Relaxed structures: amorphous Hf55Zr33Si12 oxynitride with 20% N

A learned potential made each cell by melting and quenching, and DFT then relaxed it at 0 K.

A cell of the glass, with its volume free (Hf19N12O50Si4Zr11), relaxed in r2SCAN+rVV10:
96
Lattice="10.5924 0 0 0 10.5924 0 0 0 10.5924" pbc="T T T"
O 7.766 8.982 0.08
N 2.099 0.301 0.18
O 8.859 3.336 0.204
O 0.722 8.047 0.206
N 10.008 0.722 0.261
O 8.806 6.051 0.395
N 4.365 1.392 0.468
O 4.249 9.141 0.49
O 5.862 7.16 0.625
O 1.238 3.098 0.7
O 6.253 3.148 0.797
Si 6.006 1.488 0.918
O 2.892 6.573 1.052
Hf 0.704 9.679 1.239
N 3.702 3.91 1.444
Zr 7.875 7.512 1.436
Hf 2.739 1.97 1.763
Si 9.928 1.199 1.912
Hf 8.541 4.292 1.894
Zr 1.737 4.871 2.036
Hf 4.422 7.561 2.013
O 7.08 5.728 2.334
O 6.27 0.967 2.41
O 9.442 10.29 2.374
O 0.897 1.188 2.471
O 10.285 4.978 2.535
O 9.072 2.334 2.656
Hf 5.318 4.375 2.714
O 6.261 8.443 2.926
N 9.106 7.586 3.128
O 0.949 9.226 3.168
O 7.046 3.537 3.298
O 3.768 8.982 3.311
O 3.467 0.974 3.434
N 2.031 3.514 3.521
N 4.765 6.169 3.534
N 1.776 6.417 3.625
Hf 5.396 10.257 3.911
Hf 7.635 1.888 4.194
Zr 10.322 6.286 4.236
Zr 6.845 6.83 4.197
O 7.651 10.519 4.229
Zr 9.389 9.402 4.253
Hf 2.196 8.333 4.422
Hf 1.912 1.751 4.537
O 4.533 3.773 4.456
O 8.469 5.381 4.59
Hf 3.079 5.293 4.903
O 5.811 1.497 5.025
O 0.086 1.065 5.052
O 7.822 8.303 5.17
O 0.223 8.027 5.401
O 5.024 9.551 5.731
O 8.577 2.744 5.804
O 3.294 7.25 5.881
O 1.294 4.983 5.982
O 2.116 9.723 6.06
O 2.874 2.203 6.198
Hf 4.805 2.744 6.213
O 6.468 6.484 6.246
Zr 8.105 4.728 6.446
O 9.322 9.97 6.442
Hf 9.864 1.477 6.836
O 6.287 4.079 6.784
O 3.812 4.638 6.811
O 9.139 6.48 6.995
Zr 7.808 8.178 7.12
Hf 3.727 8.935 7.1
Hf 0.448 9.071 7.242
Hf 1.885 4.318 7.784
O 0.42 2.826 7.851
Hf 5.302 5.725 7.873
O 5.637 1.957 8.017
N 6.936 9.767 8.18
O 0.216 0.227 8.312
O 2.023 8.486 8.349
O 8.5 1.552 8.352
O 8.625 4.467 8.422
O 4.464 7.529 8.47
O 9.48 8.417 8.589
Si 5.942 0.494 8.653
O 6.972 7.002 8.69
N 4.444 10.234 8.827
O 2.725 2.743 9.026
N 0.819 5.707 8.973
Hf 9.46 6.239 9.062
O 3.438 5.273 9.157
O 5.919 4.466 9.293
Zr 7.504 3.041 9.441
Hf 8.709 10.359 9.451
Zr 0.917 1.827 9.707
Zr 2.212 6.99 9.743
Hf 5.866 8.487 9.688
N 6.839 0.896 10.146
Zr 4.249 3.57 10.109
Si 3.708 10.544 10.366

A cell of the glass, with its volume free (Hf20N14O53Si5Zr12), relaxed in r2SCAN+rVV10:
104
Lattice="11.0623 0 0 0 11.0623 0 0 0 11.0623" pbc="T T T"
N 4.879 0.117 0.045
O 0.386 5.595 0.054
O 5.206 4.005 0.185
O 9.054 7.23 0.435
O 2.922 1.882 0.691
O 7.15 1.914 0.702
Hf 2.014 6.844 0.689
N 6.964 9.596 0.68
O 7.759 5.1 0.808
O 9.522 0.15 0.981
Hf 9.012 9.249 1.007
Hf 3.353 3.879 1.187
O 11.06 8.962 1.323
O 3.784 7.595 1.438
Hf 5.714 8.036 1.45
Hf 6.645 3.64 1.633
Hf 5.926 0.215 1.822
O 1.157 11.052 1.85
O 1.564 3.343 2.216
O 2.84 5.46 2.323
Hf 8.647 6.261 2.266
O 4.808 3.697 2.616
Zr 2.211 1.435 2.75
O 6.61 6.799 2.715
O 1.223 7.206 2.655
O 5.385 9.578 2.849
O 8.905 8.313 2.858
N 4.253 0.918 3.001
O 6.649 2.026 3.047
N 10.137 5.187 3.047
Zr 0.871 9.377 3.168
O 7.605 4.608 3.41
O 2.902 9.054 3.359
Zr 1.065 5.037 3.46
Hf 3.3 7.098 3.54
O 7.759 10.903 3.56
Si 7.778 1.376 4.073
O 9.157 2.173 4.109
O 1.931 0.045 4.394
Hf 4.986 2.49 4.39
O 2.715 2.739 4.409
O 10.463 10.226 4.414
Zr 3.999 10.407 4.364
Hf 9.399 4.11 4.599
Hf 6.555 6.002 4.754
Zr 8.649 9.364 4.771
N 4.774 6.972 4.915
O 0.368 3.596 4.999
N 2.271 5.936 4.978
O 1.231 8.7 5.213
O 7.877 7.493 5.278
O 6.9 1.715 5.408
N 5.408 4.189 5.511
O 10.735 6.149 5.533
Si 1.668 2.838 5.682
O 4.264 1.278 5.881
O 4.899 9.67 5.958
N 8.197 4.956 6.091
Hf 3.882 5.448 6.233
Zr 0.652 10.522 6.203
O 7.953 10.511 6.347
Hf 1.336 7.199 6.424
O 9.781 8.725 6.512
N 1.225 1.529 6.661
O 2.575 3.78 6.689
Zr 9.285 6.664 6.738
O 5.967 6.302 7.1
Zr 5.073 8.205 7.19
Hf 7.629 1.159 7.346
Zr 6.672 4.28 7.302
O 3.226 7.034 7.369
O 10.238 0.029 7.515
Zr 4.002 2.421 7.529
O 9.019 2.535 7.664
O 1.711 9.396 7.683
O 6.066 2.339 7.809
O 0.082 6.868 7.954
O 4.475 4.438 8.114
Hf 10.899 1.952 8.16
O 6.7 9.005 8.171
Hf 8.823 9.568 8.209
O 8.668 7.482 8.654
O 4.129 9.153 8.906
N 7.726 0.219 9.225
O 0.449 3.607 9.154
Si 2.477 9.295 9.179
O 3.615 1.755 9.274
O 6.815 4.78 9.27
O 9.588 5.389 9.516
Zr 10.68 7.357 9.815
O 10.736 1.034 9.924
Hf 4.874 5.399 9.858
Zr 6.075 9.969 9.904
N 9.963 9.341 9.997
Hf 7.766 6.285 10.137
N 2.266 10.718 10.119
N 1.655 8.105 10.162
Si 10.611 4.361 10.274
N 5.884 7.105 10.546
Si 3.425 0.804 10.584
Hf 8.82 1.43 10.736
O 3.066 5.332 10.797
O 9.701 3.243 11.034
Hf 0.422 10.514 11.005

A cell of the glass, with its volume free (Hf19N12O50Si4Zr11), relaxed in r2SCAN+rVV10:
96
Lattice="10.5692 0 0 0 10.5692 0 0 0 10.5692" pbc="T T T"
O 4.766 4.096 0.093
O 6.643 8.842 0.066
O 3.083 10.122 0.051
Hf 6.149 2.674 0.378
O 7.091 6.069 0.362
O 4.373 8.002 0.369
Si 0.808 4.253 0.472
O 7.759 0.859 0.631
O 1.275 1.248 0.687
Zr 4.946 10.12 0.776
Zr 8.479 9.514 0.885
Hf 1.207 9.804 0.98
Hf 0.231 6.978 1.087
O 1.703 5.398 1.271
O 10.506 3.34 1.514
Zr 8.42 4.726 1.487
Zr 5.922 7.225 1.614
O 4.765 1.755 1.78
O 1.896 7.841 2.111
N 10.088 8.787 2.056
O 6.799 3.488 2.175
O 2.518 3.226 2.389
O 9.772 6 2.526
O 7.213 8.528 2.497
Hf 1.004 1.906 2.704
Si 4 2.722 2.848
O 4.681 9.85 2.816
O 9.704 0.83 2.907
Zr 2.98 5.527 2.941
N 1.697 10.469 2.933
N 6.929 5.923 2.958
O 4.261 7.124 2.969
N 4.606 4.228 3.302
O 8.729 3.935 3.489
Si 6.268 4.466 3.495
Hf 2.983 8.807 3.482
O 6.906 1.189 3.85
Hf 10.449 9.635 3.789
Hf 8.671 2.034 4.088
Hf 7.875 7.4 4.067
O 3.739 1.808 4.201
Hf 10.435 4.861 4.27
N 0.315 2.782 4.477
Hf 5.29 0.441 4.57
N 1.837 5.607 4.589
O 8.661 9.258 4.724
O 1.349 8.67 4.842
O 9.479 6.659 4.996
O 6.562 4.287 5.111
O 3.772 9.634 5.301
O 6.704 7.214 5.647
O 4.288 6.556 5.754
O 9.078 1.254 5.891
O 6.317 9.96 6.133
O 5.159 1.699 6.214
O 9.894 4.522 6.21
O 1.837 1.19 6.344
Zr 3.301 2.622 6.311
Hf 1.904 9.744 6.496
Hf 5.896 5.49 6.61
Hf 2.473 5.971 6.63
Hf 5.005 8.344 6.606
Hf 8.392 9.953 6.631
Zr 0.019 2.646 6.658
O 10.45 9.722 6.912
O 1.782 3.913 6.993
Hf 9.327 6.339 6.953
O 4.179 4.475 7.065
O 2.903 8.019 7.129
O 0.545 6.868 7.569
N 8.55 8.162 7.789
Hf 5.583 0.934 8.03
O 8.868 2.932 7.959
N 7.655 5.401 7.994
N 5.443 7.158 8.198
O 4.543 9.731 8.19
O 7.656 0.499 8.275
N 3.609 2.108 8.351
O 0.289 1.672 8.526
O 1.81 9.797 8.537
O 6.253 3.038 8.561
Si 7.719 3.835 8.683
O 2.919 6.085 8.829
Hf 10.429 8.668 8.794
Zr 3.57 4.175 9.133
Zr 7.21 7.235 9.192
Hf 3.287 8.149 9.229
Zr 2.028 1.22 9.346
Zr 8.991 1.455 9.579
O 1.791 3.5 9.987
O 5.44 0.974 10.057
O 1.333 8.03 10.187
N 10.02 10.226 10.165
N 8.056 3.429 10.334
O 9.221 7.727 10.354
O 10.201 5.269 10.506

A cell of the glass, with its volume free (Hf20N14O53Si4Zr13), relaxed in r2SCAN+rVV10:
104
Lattice="10.9975 0 0 0 10.9975 0 0 0 10.9975" pbc="T T T"
Hf 6.281 4.636 0.137
O 1.573 6.019 0.112
Hf 3.596 6.468 0.113
Zr 0.887 8.499 0.062
O 4.194 4.365 0.438
O 5.078 9.765 0.433
Hf 10.027 0.047 0.462
O 6.127 1.731 0.507
Hf 9.602 3.29 0.508
Si 0.106 5.68 0.643
Zr 3.959 2.328 1.217
O 7.84 3.826 1.413
O 10.663 7.089 1.37
O 1.979 9.209 1.629
O 7.651 10.579 1.61
O 9.257 1.658 1.656
O 10.79 4.492 1.699
N 3.746 7.36 1.866
O 2.222 2.97 1.985
Hf 4.022 9.448 2.032
O 6.152 5.567 2.127
O 4.274 0.607 2.241
Zr 7.112 1.647 2.284
N 0.028 10.89 2.354
O 5.694 3.046 3.018
Si 1.237 9.865 2.975
Zr 4.791 6.579 3.328
Hf 7.28 4.504 3.492
Zr 10.169 7.1 3.491
O 8.337 7.906 3.535
O 5.48 8.834 3.45
Hf 7.417 9.766 3.475
O 2.667 10.321 3.636
Hf 1.89 3.828 3.661
Hf 10.171 1.175 3.763
O 8.361 2.543 3.826
N 0.529 8.596 3.911
N 6.417 0.525 3.954
O 3.612 4.963 4.017
Zr 4.254 0.703 4.363
O 9.004 5.386 4.41
O 0.729 5.776 4.46
N 0.191 2.944 4.597
O 6.405 6.18 4.624
N 8.954 10.733 4.61
N 2.955 2.424 4.767
O 3.657 7.527 4.919
O 0.459 0.433 5.288
O 6.727 3.756 5.316
Hf 1.746 7.398 5.318
Zr 4.689 3.598 5.376
Zr 7.222 1.73 5.487
O 9.859 7.602 5.612
Hf 7.901 7.013 5.681
Hf 10.426 4.455 5.76
Zr 10.419 9.684 5.807
N 4.103 10.364 5.848
N 5.242 1.742 6.124
Hf 4.921 8.595 6.122
Hf 1.416 2.059 6.213
N 6.997 8.768 6.312
O 1.292 8.96 6.485
O 1.179 4.035 6.797
O 9.22 3.43 7.112
O 4.105 4.419 7.11
O 8.039 0.989 7.201
N 2.357 6.667 7.215
O 7.527 5.884 7.308
O 10.478 5.666 7.508
O 5.138 6.824 7.493
Hf 4.219 0.31 7.639
Si 3.811 5.934 7.618
O 2.959 2.006 7.743
N 9.663 9.729 7.821
Zr 7.617 10.078 7.815
O 0.248 1.523 7.9
O 4.305 9.11 7.985
Hf 2.274 8.71 8.282
O 2.339 10.713 8.437
Zr 9.359 1.751 8.535
Zr 8.863 5.051 8.569
Hf 1.148 5.375 8.598
O 5.922 0.284 8.721
O 8.825 7.346 8.793
Zr 6.697 7.158 8.989
Si 9.947 8.501 9.002
N 0.507 7.806 9.097
Hf 3.786 3.395 9.185
O 3.349 5.504 9.152
O 1.641 3.593 9.406
O 5.722 3.737 9.438
Hf 1.576 1.29 9.54
O 7.005 9.081 9.494
O 8.658 3.269 9.706
O 8.465 0.419 9.954
O 7.658 5.671 10.106
O 2.806 8.166 10.222
O 10.385 5.129 10.263
N 3.416 1.73 10.388
O 10.682 1.819 10.499
O 5.481 6.561 10.477
O 9.845 9.098 10.611
O 0.858 10.594 10.615
Hf 6.462 10.873 10.633

A cell of the glass, with its volume free (Hf19N12O50Si4Zr11), relaxed in r2SCAN+rVV10:
96
Lattice="10.6173 0 0 0 10.6173 0 0 0 10.6173" pbc="T T T"
O 1.383 10.213 0.215
N 6.671 1.643 0.278
O 2.087 4.618 0.255
Si 6.132 5.926 0.511
Si 2.771 3.207 0.806
N 4.096 9.692 0.906
Zr 9.955 9.891 0.913
O 6.691 4.484 1.112
O 9.315 3.458 1.173
Hf 0.456 5.581 1.206
N 5.478 7.196 1.44
Hf 6.026 0.027 1.591
O 4.183 3.582 1.573
Hf 3.423 7.732 1.74
O 1.862 2.25 1.764
Hf 2.514 0.228 1.924
O 8.147 10.362 2.046
O 9.15 5.824 2.204
N 1.496 6.981 2.269
O 0.537 10.356 2.503
Hf 8.123 4.003 2.73
O 0.991 4.479 2.713
O 9.746 8.329 2.691
O 4.487 0.811 2.847
N 2.915 9.146 3.224
O 6.543 2.739 3.268
O 4.045 6.083 3.28
O 6.112 9.432 3.336
Zr 4.912 4.047 3.424
Si 9.218 6.921 3.394
Hf 5.904 7.21 3.558
O 6.606 5.297 3.683
Hf 0.955 8.606 3.705
O 9.554 3.196 3.788
Hf 0.907 2.834 3.922
O 7.835 7.547 3.908
Zr 2.152 5.696 3.989
Zr 8.462 9.739 3.978
O 1.979 1.028 4.161
O 3.042 3.626 4.182
Hf 4.421 10.016 4.383
O 10.138 6.453 4.59
O 8.197 0.906 4.713
Zr 6.631 1.968 5.155
N 1.751 7.358 5.189
N 10.4 9.709 5.173
N 5.13 8.075 5.339
O 1.185 4.418 5.398
O 5.13 3.56 5.598
O 5.232 0.641 5.825
O 0.212 2.025 5.84
O 7.748 9.153 5.884
Hf 1.352 0.369 5.951
O 3.473 5.701 6.034
O 3.102 9.836 6.097
N 7.644 3.303 6.223
Hf 3.076 3.777 6.42
Zr 3.3 7.716 6.485
Zr 0.587 6.185 6.587
O 2.747 1.767 6.928
Hf 9.317 2.595 6.96
Hf 6.433 8.068 6.952
Zr 9.423 9.501 7.045
O 7.132 6.232 7.198
Hf 6.363 4.431 7.277
O 9.826 4.645 7.369
O 9.832 7.485 7.378
Hf 4.16 0.518 7.603
O 8.503 0.821 7.631
O 0.671 10.077 7.793
N 1.912 7.205 7.99
O 4.435 4.155 8.069
N 1.737 4.535 8.054
O 5.676 9.663 8.069
O 4.668 7.214 8.18
O 5.584 1.558 8.537
O 7.984 8.836 8.485
Si 0.198 4.307 8.671
O 3.288 9.763 8.822
O 10.142 2.821 8.969
O 7.21 3.66 9.019
Hf 3.205 5.768 8.998
Hf 7.141 0.195 9.12
Zr 8.944 7.101 9.23
Hf 1.448 8.863 9.282
O 10.291 5.383 9.821
Zr 4.786 8.705 9.862
Zr 5.364 3.107 10.134
O 9.026 0.587 10.218
O 3.422 2.38 10.177
O 4.912 5.296 10.203
O 7.303 6.556 10.192
Hf 8.51 2.578 10.318
N 10.246 8.202 10.308
O 2.974 7.459 10.366
O 6.536 9.537 10.556

A cell of the glass, with its volume free (Hf19N12O50Si4Zr11), relaxed in r2SCAN+rVV10:
96
Lattice="10.6228 0 0 0 10.6228 0 0 0 10.6228" pbc="T T T"
Zr 6.34 9.787 0.15
O 1.202 4.118 0.257
O 3.051 6.03 0.279
Zr 9.617 5.064 0.51
O 7.561 1.166 0.606
O 4.615 0.443 0.68
Zr 5.716 2.202 0.727
O 4.624 3.904 0.735
O 10.464 8.63 0.98
O 7.909 6.078 1.147
O 2.118 10.454 1.391
O 10.338 1.414 1.485
O 7.031 3.546 1.591
Hf 2.761 4.27 1.568
O 5.754 7.295 1.585
Hf 3.677 7.529 1.563
Zr 5.949 5.22 1.654
O 7.595 9.289 1.691
Hf 8.465 2.208 2.21
O 10.509 6.176 2.168
O 9.566 3.901 2.268
O 3.076 2.396 2.431
Si 0.268 7.726 2.352
O 1.865 7.856 2.404
O 3.99 5.612 2.628
Hf 7.53 7.558 2.593
Zr 0.432 10.524 2.613
Hf 3.863 0.407 2.795
N 5.973 1.278 2.794
O 4.172 9.006 2.921
O 1.711 4.423 3.251
N 10.009 8.719 3.459
O 6.278 5.595 3.626
O 9.109 0.839 3.691
N 1.887 0.488 3.941
Hf 10.456 4.833 3.899
O 8.704 6.361 3.993
N 7.597 3.152 4.216
O 6.593 8.482 4.241
Si 6.145 2.142 4.272
Hf 2.266 2.723 4.376
O 4.74 3.005 4.425
O 0.261 2.79 4.526
Hf 7.676 10.224 4.498
O 4.434 0.083 4.812
Hf 4.442 5.031 4.836
O 0.624 6.49 4.875
Hf 4.562 8.741 4.952
Hf 7.545 5.113 5.206
O 3.704 6.912 5.238
Zr 9.037 2.288 5.45
Zr 9.577 7.787 5.352
Si 1.982 0.051 5.59
N 6.786 1.086 5.551
O 2.789 4.268 5.67
N 9.425 4.376 5.824
O 2.578 9.145 5.812
O 2.619 1.522 6.107
N 8.707 9.618 6.128
N 5.845 4.877 6.303
O 0.593 0.238 6.42
Zr 1.89 6.995 6.353
O 8.074 6.802 6.543
O 0.305 8.173 6.845
O 5.245 8.883 6.957
Zr 5.51 0.404 7.243
O 8.641 2.533 7.43
O 4.842 2.334 7.466
O 0.803 5.622 7.593
Hf 10.067 9.89 7.682
Hf 9.91 4.189 7.845
Hf 2.862 2.212 8.003
O 3.055 6.83 8.123
O 3.57 0.194 8.241
Hf 5.441 4.158 8.179
O 0.97 3.128 8.314
Hf 7.859 7.043 8.474
O 3.498 4.091 8.708
Zr 4.779 7.782 8.659
O 5.958 6.085 8.816
N 6.551 0.307 8.948
O 8.89 5.516 9.045
O 9.409 8.333 9.099
N 9.92 0.682 9.183
Hf 8.123 1.714 9.243
Zr 1.988 5.365 9.246
O 1.268 9.121 9.421
O 6.498 3.127 9.52
O 6.7 8.344 9.456
O 2.388 1.663 9.926
N 9.357 3.276 10.081
Si 0.116 8.162 10.057
Hf 2.876 10.272 10.124
Hf 0.362 2.053 10.247
O 0.412 6.568 10.167
N 4.19 8.666 10.409
